Relaxed structures from a DFT study of these cases:
- a 2-atom Nb cluster on monolayer MoS2
- a single Nb adatom on monolayer MoS2
- a 3-atom Nb cluster on monolayer MoS2
- a 4-atom Nb cluster on monolayer MoS2
- a 5-atom Nb cluster on monolayer MoS2
- a 6-atom Nb cluster on monolayer MoS2

They can include metastable forms and reference structures, such as a clean host or a free molecule. Learned potentials proposed many of the starting structures, and made any amorphous part.

A slab (Mo16Nb5S32, net moment 0.9 μB), relaxed in PBEsol:
53
Lattice="12.5632 0 0 6.2816 10.8801 0 0 0 21.3849" pbc="T T F"
S 3.108 3.635 1.908
S 6.296 3.628 1.894
S 9.426 3.624 1.939
S 7.858 6.334 1.893
S 4.693 6.358 1.904
S 6.26 9.092 1.913
S 1.589 0.894 1.975
S 4.713 0.882 1.979
S 7.827 0.884 1.986
S 10.977 0.904 1.961
S 12.556 3.641 1.959
S 10.999 6.38 1.985
S 14.108 6.364 1.954
S 9.443 9.078 1.979
S 15.678 9.081 1.955
S 12.551 9.075 2.052
Mo 1.575 2.729 3.506
Mo 7.836 2.74 3.491
Mo 10.988 2.722 3.511
Mo 4.707 2.769 3.451
Mo 6.274 5.445 3.455
Mo 9.396 5.443 3.49
Mo 15.701 5.441 3.48
Mo 12.574 5.451 3.528
Mo 7.812 8.136 3.454
Mo 17.272 8.163 3.48
Mo 9.439 10.87 3.534
Mo 15.7 10.866 3.53
Mo 18.839 10.874 3.509
Mo 6.261 0.012 3.556
Mo 14.159 8.145 3.56
Mo 10.971 8.174 3.554
S 3.15 3.643 5.042
S 6.267 3.661 5.03
S 4.717 6.343 5.024
S 7.817 6.34 5.032
S 6.273 9.049 5.043
S 1.573 0.907 5.09
S 7.867 0.943 5.105
S 10.996 0.909 5.07
S 4.715 1.079 5.143
S 9.407 3.636 5.053
S 12.564 3.623 5.067
S 10.969 6.312 5.106
S 14.171 6.301 5.087
S 9.278 8.979 5.149
S 15.761 9.056 5.088
S 12.879 8.879 5.51
Nb 10.979 8.296 6.659
Nb 12.423 10.815 6.667
Nb 9.698 10.732 6.755
Nb 12.756 8.953 8.466
Nb 10.814 10.055 8.859

A slab (Mo16Nb5S32, net moment 0.9 μB), relaxed in rev-vdW-DF2:
53
Lattice="12.6803 0 0 6.3402 10.9815 0 0 0 21.5842" pbc="T T F"
S 3.139 3.668 1.932
S 6.352 3.663 1.919
S 4.738 6.417 1.928
S 7.93 6.395 1.918
S 6.32 9.175 1.936
S 1.602 0.905 1.995
S 4.755 0.896 2
S 7.904 0.895 2.008
S 11.08 0.913 1.983
S 9.513 3.658 1.961
S 12.674 3.675 1.982
S 11.101 6.435 2.007
S 14.241 6.423 1.977
S 9.524 9.162 2
S 15.824 9.165 1.978
S 12.669 9.159 2.079
Mo 11.09 2.748 3.543
Mo 4.751 2.795 3.486
Mo 7.909 2.767 3.524
Mo 14.269 2.755 3.538
Mo 6.332 5.496 3.489
Mo 9.483 5.494 3.523
Mo 15.848 5.492 3.512
Mo 7.883 8.212 3.488
Mo 17.434 8.239 3.513
Mo 19.014 10.975 3.54
Mo 6.318 0.015 3.586
Mo 12.692 5.501 3.56
Mo 11.069 8.25 3.583
Mo 14.294 8.219 3.595
Mo 9.526 10.972 3.563
Mo 15.848 10.967 3.562
S 1.586 0.916 5.127
S 11.099 0.917 5.111
S 7.94 0.952 5.146
S 3.178 3.679 5.085
S 6.327 3.696 5.073
S 9.495 3.67 5.096
S 12.681 3.657 5.109
S 4.76 6.403 5.066
S 7.889 6.398 5.076
S 11.071 6.372 5.147
S 14.304 6.356 5.129
S 6.33 9.135 5.085
S 15.912 9.142 5.13
S 4.758 1.079 5.185
S 9.372 9.069 5.191
S 13.003 8.96 5.569
Nb 11.089 8.377 6.725
Nb 12.543 10.909 6.733
Nb 9.807 10.821 6.841
Nb 12.887 9.028 8.531
Nb 10.922 10.147 8.942

A slab (Mo16Nb6S32, net moment 2 μB), relaxed in r2SCAN+rVV10:
54
Lattice="12.6896 0 0 6.3448 10.9895 0 0 0 21.6" pbc="T T F"
S 1.596 0.925 1.981
S 4.748 0.923 1.982
S 7.924 0.912 2.013
S 11.109 0.914 2.014
S 3.172 3.664 1.996
S 6.34 3.665 2.006
S 9.518 3.669 2.014
S 12.695 3.666 2.007
S 4.758 6.41 1.995
S 7.922 6.415 1.981
S 11.116 6.414 1.981
S 14.276 6.41 1.997
S 6.344 9.149 1.98
S 12.692 9.145 1.982
S 9.517 9.158 1.987
S 15.86 9.153 2.006
Mo 3.171 0 3.546
Mo 7.923 2.75 3.542
Mo 11.111 2.752 3.544
Mo 6.35 5.509 3.548
Mo 9.519 5.522 3.534
Mo 4.774 8.239 3.547
Mo 7.932 8.243 3.545
Mo 11.102 8.241 3.545
Mo 6.369 10.977 3.535
Mo 12.665 10.975 3.535
Mo 15.861 10.982 3.542
Mo 1.595 2.736 3.551
Mo 4.748 2.737 3.55
Mo 3.172 5.495 3.556
Mo 12.684 5.508 3.551
Mo 14.261 8.239 3.551
S 1.591 0.905 5.108
S 4.752 0.906 5.106
S 3.173 3.66 5.106
S 6.319 3.682 5.13
S 12.717 3.679 5.135
S 4.764 6.414 5.104
S 7.938 6.42 5.105
S 11.097 6.421 5.108
S 14.273 6.412 5.106
S 15.867 9.126 5.13
S 6.356 9.159 5.105
S 9.517 9.157 5.097
S 12.677 9.157 5.106
S 7.867 0.879 5.189
S 11.165 0.879 5.189
S 9.516 3.735 5.189
Nb 9.516 0.117 6.772
Nb 8.032 2.688 6.773
Nb 11.001 2.688 6.773
Nb 8.248 1.099 8.874
Nb 10.789 1.097 8.872
Nb 9.517 3.3 8.873

A slab (Mo16Nb6S32), relaxed in r2SCAN+rVV10:
54
Lattice="12.6896 0 0 6.3448 10.9895 0 0 0 21.6" pbc="T T F"
S 3.172 3.656 1.922
S 4.765 6.414 1.922
S 14.269 6.414 1.923
S 9.518 9.158 1.937
S 1.559 0.911 1.983
S 4.786 0.912 1.984
S 6.388 3.639 1.981
S 12.646 3.638 1.981
S 7.948 6.389 1.983
S 11.086 6.389 1.983
S 6.334 9.183 1.982
S 12.7 9.184 1.983
S 15.863 9.207 1.981
S 7.941 0.922 2.064
S 11.092 0.922 2.064
S 9.517 3.65 2.064
Mo 4.752 2.78 3.515
Mo 14.282 2.78 3.515
Mo 3.172 5.495 3.478
Mo 6.313 5.485 3.515
Mo 12.721 5.484 3.515
Mo 7.935 8.244 3.469
Mo 11.101 8.245 3.47
Mo 14.301 8.22 3.515
Mo 17.424 8.219 3.515
Mo 9.518 10.986 3.47
Mo 7.913 2.758 3.606
Mo 11.122 2.758 3.607
Mo 9.516 5.511 3.558
Mo 6.359 10.981 3.558
Mo 12.675 10.981 3.559
Mo 15.862 10.968 3.606
S 9.518 9.159 5.038
S 3.172 3.702 5.059
S 6.308 3.685 5.112
S 12.727 3.685 5.113
S 4.725 6.391 5.059
S 14.309 6.391 5.059
S 15.862 9.115 5.112
S 7.886 0.89 5.202
S 11.148 0.889 5.202
S 1.62 1.067 5.217
S 4.725 1.067 5.216
S 9.517 3.715 5.202
S 7.785 6.366 5.213
S 11.251 6.364 5.216
S 6.233 9.054 5.213
S 12.803 9.053 5.216
Nb 8.021 8.293 6.61
Nb 11.012 8.292 6.612
Nb 9.516 10.885 6.612
Nb 9.516 5.832 6.658
Nb 6.636 10.82 6.658
Nb 12.396 10.82 6.659

A slab (Mo16Nb6S32, net moment 8 μB), relaxed in r2SCAN+rVV10:
54
Lattice="12.6896 0 0 6.3448 10.9895 0 0 0 21.6" pbc="T T F"
S 4.822 0.963 1.919
S 1.569 0.928 1.978
S 7.935 0.937 1.973
S 11.075 0.94 1.973
S 3.164 3.646 2.016
S 6.364 3.673 2.002
S 9.543 3.657 2.031
S 12.672 3.67 2.005
S 4.761 6.384 1.999
S 7.929 6.381 2
S 11.079 6.404 1.982
S 14.294 6.405 1.97
S 15.86 9.135 1.954
S 6.334 9.164 2.017
S 9.509 9.159 1.995
S 12.697 9.163 1.97
Mo 6.347 0.018 3.523
Mo 12.638 0.047 3.498
Mo 3.275 0.091 3.46
Mo 14.229 2.737 3.546
Mo 12.695 5.542 3.53
Mo 7.904 8.186 3.537
Mo 11.131 8.232 3.512
Mo 14.279 8.236 3.529
Mo 17.415 8.226 3.545
Mo 15.834 10.953 3.521
Mo 4.795 2.732 3.551
Mo 7.935 2.742 3.565
Mo 11.135 2.722 3.558
Mo 6.346 5.488 3.577
Mo 9.517 5.5 3.569
Mo 15.851 5.492 3.557
S 9.526 9.201 5.025
S 1.635 0.861 5.104
S 7.929 0.899 5.09
S 3.175 3.649 5.134
S 6.352 3.658 5.127
S 4.74 6.4 5.113
S 14.277 6.433 5.101
S 15.838 9.138 5.099
S 12.722 9.193 5.148
S 10.978 0.822 5.209
S 4.829 0.939 5.165
S 9.536 3.644 5.156
S 12.72 3.832 5.23
S 7.936 6.39 5.181
S 11.1 6.393 5.178
S 6.253 9.101 5.239
Nb 10.932 8.336 6.634
Nb 12.727 0.113 6.668
Nb 14.021 2.528 6.72
Nb 11.422 2.598 6.732
Nb 8.088 8.566 6.749
Nb 9.366 10.859 6.73

A slab (Mo16Nb6S32, net moment 2 μB), relaxed in r2SCAN+rVV10:
54
Lattice="12.6896 0 0 6.3448 10.9895 0 0 0 21.6" pbc="T T F"
S 4.759 0.904 1.94
S 12.679 9.164 1.939
S 1.58 0.911 1.994
S 7.948 0.926 1.96
S 11.125 0.911 1.997
S 3.165 3.696 2.031
S 6.366 3.684 1.971
S 9.524 3.684 1.997
S 12.676 3.655 2.024
S 4.734 6.396 2.049
S 7.913 6.408 1.995
S 11.097 6.407 1.994
S 14.301 6.388 2.031
S 6.334 9.144 1.995
S 9.507 9.152 1.979
S 15.89 9.166 1.971
Mo 3.196 0.003 3.525
Mo 6.351 0.004 3.506
Mo 9.516 0.003 3.531
Mo 1.584 2.728 3.533
Mo 4.799 2.715 3.502
Mo 7.933 2.745 3.531
Mo 11.075 2.731 3.539
Mo 12.672 5.503 3.533
Mo 7.925 8.238 3.549
Mo 11.118 8.261 3.525
Mo 14.268 8.293 3.503
Mo 6.346 5.48 3.569
Mo 9.498 5.511 3.558
Mo 15.857 5.492 3.621
Mo 17.436 8.25 3.569
Mo 6.349 10.965 3.558
S 4.787 0.899 5.074
S 7.928 0.914 5.078
S 6.352 3.634 5.096
S 7.92 6.42 5.117
S 6.347 9.144 5.117
S 9.531 9.166 5.082
S 12.69 9.191 5.074
S 15.84 9.178 5.096
S 1.602 0.869 5.152
S 11.113 0.862 5.177
S 3.287 3.52 5.206
S 12.665 3.649 5.171
S 9.475 3.698 5.177
S 4.766 6.415 5.166
S 11.071 6.448 5.152
S 14.209 6.581 5.206
Nb 11.181 2.792 6.704
Nb 14.229 2.859 6.722
Nb 15.57 5.326 6.743
Nb 12.763 5.399 6.722
Nb 12.535 3.573 8.785
Nb 14.513 4.716 8.901

A slab (Mo16Nb6S32), relaxed in PBEsol:
54
Lattice="12.5632 0 0 6.2816 10.8801 0 0 0 21.3849" pbc="T T F"
S 1.54 0.898 1.949
S 4.741 0.898 1.949
S 3.141 3.617 1.88
S 6.326 3.601 1.938
S 12.518 3.601 1.938
S 7.875 6.325 1.949
S 10.97 6.325 1.949
S 4.719 6.351 1.879
S 14.125 6.352 1.88
S 6.274 9.097 1.949
S 9.422 9.067 1.917
S 12.57 9.097 1.949
S 15.704 9.118 1.938
S 7.861 0.912 2.024
S 10.984 0.912 2.024
S 9.422 3.617 2.024
Mo 3.141 0.007 3.449
Mo 3.141 5.44 3.438
Mo 7.846 8.156 3.448
Mo 10.999 8.157 3.449
Mo 4.706 2.751 3.477
Mo 14.138 2.751 3.477
Mo 6.252 5.429 3.477
Mo 12.593 5.428 3.477
Mo 9.422 5.454 3.532
Mo 14.158 8.14 3.477
Mo 17.25 8.14 3.477
Mo 6.294 10.873 3.532
Mo 12.551 10.873 3.532
Mo 7.834 2.73 3.568
Mo 11.011 2.73 3.568
Mo 15.704 10.86 3.568
S 3.141 3.666 5.024
S 4.678 6.327 5.024
S 14.167 6.327 5.024
S 9.423 9.067 4.996
S 6.245 3.648 5.079
S 12.599 3.648 5.079
S 15.704 9.025 5.079
S 7.811 0.883 5.168
S 11.034 0.883 5.168
S 1.601 1.072 5.179
S 4.681 1.072 5.179
S 9.422 3.674 5.168
S 7.694 6.291 5.178
S 11.151 6.291 5.179
S 6.154 8.958 5.178
S 12.691 8.958 5.179
Nb 9.422 5.755 6.603
Nb 7.937 8.209 6.564
Nb 10.908 8.208 6.565
Nb 6.553 10.723 6.603
Nb 12.291 10.723 6.603
Nb 9.422 10.782 6.565

A slab (Mo16Nb6S32), relaxed in rev-vdW-DF2:
54
Lattice="12.6803 0 0 6.3402 10.9815 0 0 0 21.5842" pbc="T T F"
S 3.17 3.65 1.903
S 4.764 6.411 1.902
S 14.256 6.411 1.903
S 9.511 9.151 1.935
S 1.555 0.907 1.972
S 4.785 0.907 1.972
S 7.934 0.92 2.046
S 11.086 0.921 2.046
S 6.382 3.636 1.961
S 9.511 3.649 2.046
S 12.638 3.636 1.962
S 7.947 6.384 1.972
S 11.073 6.384 1.972
S 6.332 9.181 1.972
S 12.688 9.181 1.972
S 15.85 9.199 1.961
Mo 3.17 0.004 3.477
Mo 4.749 2.778 3.51
Mo 14.271 2.778 3.51
Mo 3.17 5.491 3.469
Mo 6.309 5.48 3.509
Mo 12.712 5.479 3.51
Mo 7.922 8.234 3.476
Mo 11.099 8.234 3.477
Mo 14.29 8.215 3.51
Mo 17.41 8.214 3.51
Mo 7.907 2.756 3.599
Mo 11.114 2.756 3.6
Mo 9.51 5.503 3.564
Mo 6.35 10.975 3.564
Mo 12.67 10.975 3.564
Mo 15.85 10.96 3.599
S 9.511 9.152 5.041
S 3.17 3.702 5.066
S 6.304 3.682 5.12
S 12.717 3.682 5.121
S 4.719 6.385 5.066
S 14.302 6.385 5.066
S 15.851 9.109 5.12
S 7.888 0.893 5.213
S 11.133 0.893 5.213
S 1.615 1.074 5.226
S 4.726 1.074 5.225
S 9.509 3.704 5.213
S 7.773 6.352 5.224
S 11.248 6.352 5.225
S 6.218 9.046 5.224
S 12.803 9.046 5.225
Nb 8.015 8.287 6.623
Nb 11.005 8.287 6.624
Nb 9.51 10.878 6.624
Nb 9.51 5.821 6.674
Nb 6.625 10.817 6.673
Nb 12.395 10.816 6.674

A slab (Mo16Nb6S32, net moment 2 μB), relaxed in PBEsol:
54
Lattice="12.5632 0 0 6.2816 10.8801 0 0 0 21.3849" pbc="T T F"
S 4.712 0.894 1.898
S 7.873 0.919 1.92
S 6.304 3.646 1.933
S 9.412 9.061 1.936
S 12.553 9.074 1.898
S 15.732 9.077 1.933
S 1.566 0.902 1.95
S 11.017 0.905 1.957
S 9.433 3.648 1.957
S 12.551 3.619 1.992
S 3.128 3.665 2.001
S 4.673 6.325 2.017
S 7.829 6.343 1.952
S 10.987 6.345 1.95
S 14.161 6.316 2.001
S 6.266 9.048 1.952
Mo 3.165 0.004 3.486
Mo 6.29 0.005 3.468
Mo 9.424 0.006 3.497
Mo 1.569 2.695 3.502
Mo 4.751 2.686 3.469
Mo 7.858 2.718 3.497
Mo 10.965 2.704 3.512
Mo 6.279 5.422 3.533
Mo 9.402 5.46 3.517
Mo 12.541 5.451 3.502
Mo 7.844 8.156 3.508
Mo 11.008 8.179 3.486
Mo 14.125 8.212 3.469
Mo 17.258 8.167 3.534
Mo 6.289 10.853 3.516
Mo 15.692 5.433 3.601
S 4.741 0.887 5.041
S 7.852 0.907 5.046
S 9.435 9.074 5.045
S 12.561 9.102 5.041
S 1.584 0.851 5.116
S 11.013 0.851 5.14
S 6.289 3.597 5.065
S 12.549 3.618 5.118
S 9.384 3.672 5.14
S 4.72 6.351 5.138
S 7.841 6.357 5.08
S 10.951 6.386 5.116
S 6.285 9.052 5.081
S 15.681 9.088 5.066
S 3.274 3.455 5.191
S 14.052 6.548 5.191
Nb 11.069 2.764 6.65
Nb 15.431 5.282 6.639
Nb 14.077 2.809 6.668
Nb 12.613 5.347 6.668
Nb 12.386 3.524 8.722
Nb 14.355 4.661 8.82

A slab (Mo16Nb6S32, net moment 2 μB), relaxed in rev-vdW-DF2:
54
Lattice="12.6803 0 0 6.3402 10.9815 0 0 0 21.5842" pbc="T T F"
S 4.754 0.903 1.923
S 7.946 0.927 1.944
S 12.67 9.156 1.923
S 1.583 0.909 1.975
S 11.118 0.911 1.98
S 3.161 3.694 2.02
S 6.362 3.679 1.957
S 9.518 3.682 1.98
S 12.668 3.653 2.009
S 4.724 6.389 2.038
S 7.903 6.405 1.978
S 11.088 6.407 1.975
S 14.29 6.382 2.02
S 6.328 9.132 1.979
S 9.5 9.145 1.965
S 15.878 9.16 1.957
Mo 3.194 0.004 3.523
Mo 6.348 0.004 3.5
Mo 9.511 0.005 3.529
Mo 1.584 2.719 3.532
Mo 4.796 2.711 3.501
Mo 7.93 2.743 3.529
Mo 11.067 2.729 3.538
Mo 12.657 5.503 3.532
Mo 7.918 8.232 3.546
Mo 11.111 8.255 3.523
Mo 14.256 8.289 3.501
Mo 6.339 5.473 3.566
Mo 9.491 5.51 3.551
Mo 15.842 5.486 3.626
Mo 17.42 8.244 3.568
Mo 6.347 10.955 3.551
S 4.787 0.896 5.085
S 7.924 0.914 5.088
S 6.349 3.63 5.108
S 7.915 6.414 5.126
S 6.342 9.138 5.126
S 9.524 9.159 5.092
S 12.68 9.189 5.085
S 15.828 9.174 5.108
S 1.598 0.86 5.163
S 11.113 0.86 5.185
S 3.289 3.503 5.22
S 9.472 3.703 5.185
S 12.663 3.651 5.161
S 4.764 6.41 5.18
S 11.054 6.444 5.163
S 14.189 6.588 5.22
Nb 11.171 2.789 6.708
Nb 14.206 2.842 6.737
Nb 15.563 5.325 6.726
Nb 12.735 5.391 6.737
Nb 12.506 3.56 8.793
Nb 14.501 4.712 8.9
